Relaxed structures: Al0.5Ga0.5Sb/AlAs0.0625Sb0.9375 on Al0.5Ga0.5Sb(001)

Each layer is strained to the substrate's lattice, and an alloy is one quasirandom cell.

Bulk AlAs0.0625Sb0.9375, strained in its (001) plane (AlAs0.0625Sb0.9375), relaxed in r2SCAN+rVV10:
{"group": "P-4m2", "cell": {"a": 8.679, "c": 12.26}, "sites": [["Al", "4j", 0, 0.2377, 0.1177], ["Al", "4j", 0, 0.25, 0.6253], ["Al", "4k", 0.2482, 0.5, 0.3727], ["Al", "4k", 0.2493, 0.5, 0.8751], ["As", "1a", 0, 0, 0], ["Sb", "1b", 0.5, 0.5, 0], ["Sb", "1c", 0.5, 0.5, 0.5], ["Sb", "1d", 0, 0, 0.5], ["Sb", "2g", 0, 0.5, 0.0008], ["Sb", "2g", 0, 0.5, 0.4999], ["Sb", "8l", 0.2475, 0.248, 0.2475]]}

A superlattice of the two layers (36 Al, 2 As, 12 Ga and 46 Sb atoms), relaxed in r2SCAN:
96
Lattice="8.679 0 0 0 8.679 0 0 0 36.8133" pbc="T T T"
Ga 0.019 4.342 0.733
Ga 4.32 4.342 0.733
Al 0 8.676 0.773
Ga 4.34 8.676 0.766
Sb 2.181 0.001 2.304
Sb 2.17 4.338 2.285
Sb 6.508 4.345 2.251
Sb 6.498 8.673 2.302
Al 2.175 2.175 3.835
Al 6.504 2.178 3.827
Al 2.174 6.504 3.83
Ga 6.502 6.498 3.817
Sb 4.341 2.182 5.384
Sb 8.677 2.172 5.372
Sb 4.351 6.498 5.371
Sb 8.665 6.507 5.359
Ga 4.346 4.345 6.917
Al 8.674 4.345 6.913
Al 4.346 8.675 6.918
Al 8.672 8.674 6.914
Sb 2.179 4.349 8.446
Sb 6.509 0 8.47
Sb 6.5 4.34 8.458
Sb 2.169 8.668 8.458
Al 2.173 2.176 9.993
Ga 6.503 2.176 9.994
Ga 2.175 6.501 9.994
Ga 6.504 6.503 9.992
Sb 4.351 2.173 11.536
Sb 8.666 2.183 11.524
Sb 4.342 6.507 11.526
Sb 8.676 6.497 11.514
Ga 4.349 4.344 13.065
Ga 8.67 4.345 13.062
Ga 4.345 8.675 13.055
Al 8.674 8.676 13.05
Sb 2.176 0 14.578
Sb 2.17 4.339 14.576
Sb 6.509 4.347 14.623
Sb 6.502 8.669 14.595
Al 2.173 2.169 16.12
Al 2.172 6.51 16.117
Al 6.506 2.149 16.156
Ga 6.505 6.526 16.152
Sb 0.019 2.146 17.68
Sb 4.32 2.149 17.686
Sb 0.012 6.531 17.672
Sb 4.326 6.528 17.678
Al 0.006 4.341 19.182
Al 4.334 4.341 19.187
Al 0.108 8.676 19.276
Al 4.232 8.677 19.277
Sb 6.51 0 20.712
Sb 2.169 4.343 20.726
Sb 6.511 4.34 20.721
As 2.169 8.678 20.72
Al 2.17 2.065 22.166
Al 2.17 6.616 22.169
Al 6.51 2.164 22.255
Al 6.51 6.516 22.255
Sb 0.022 2.153 23.76
Sb 4.318 2.153 23.759
Sb 0.022 6.527 23.761
Sb 4.319 6.527 23.76
Al 0.001 0.001 25.323
Al 4.339 0.001 25.322
Al 0.017 4.34 25.299
Al 4.324 4.34 25.298
Sb 2.17 0.001 26.861
Sb 6.51 0.001 26.862
Sb 2.17 4.34 26.86
Sb 6.51 4.34 26.86
Al 2.17 2.17 28.399
Al 6.51 2.155 28.423
Al 2.17 6.51 28.399
Al 6.51 6.525 28.423
Sb 0.017 2.149 29.96
Sb 4.323 2.149 29.959
Sb 0.018 6.531 29.96
Sb 4.323 6.531 29.959
Al 0.007 4.34 31.466
Al 4.334 4.34 31.463
Al 0.106 0 31.551
Al 4.234 0 31.551
As 2.17 0.001 32.995
Sb 6.509 0 32.988
Sb 2.172 4.339 33.006
Sb 6.508 4.339 32.997
Al 2.171 2.062 34.442
Al 2.171 6.616 34.438
Al 6.509 2.164 34.531
Al 6.509 6.515 34.53
Sb 4.319 2.149 36.033
Sb 0.021 2.154 36.029
Sb 0.024 6.524 36.025
Sb 4.316 6.53 36.029
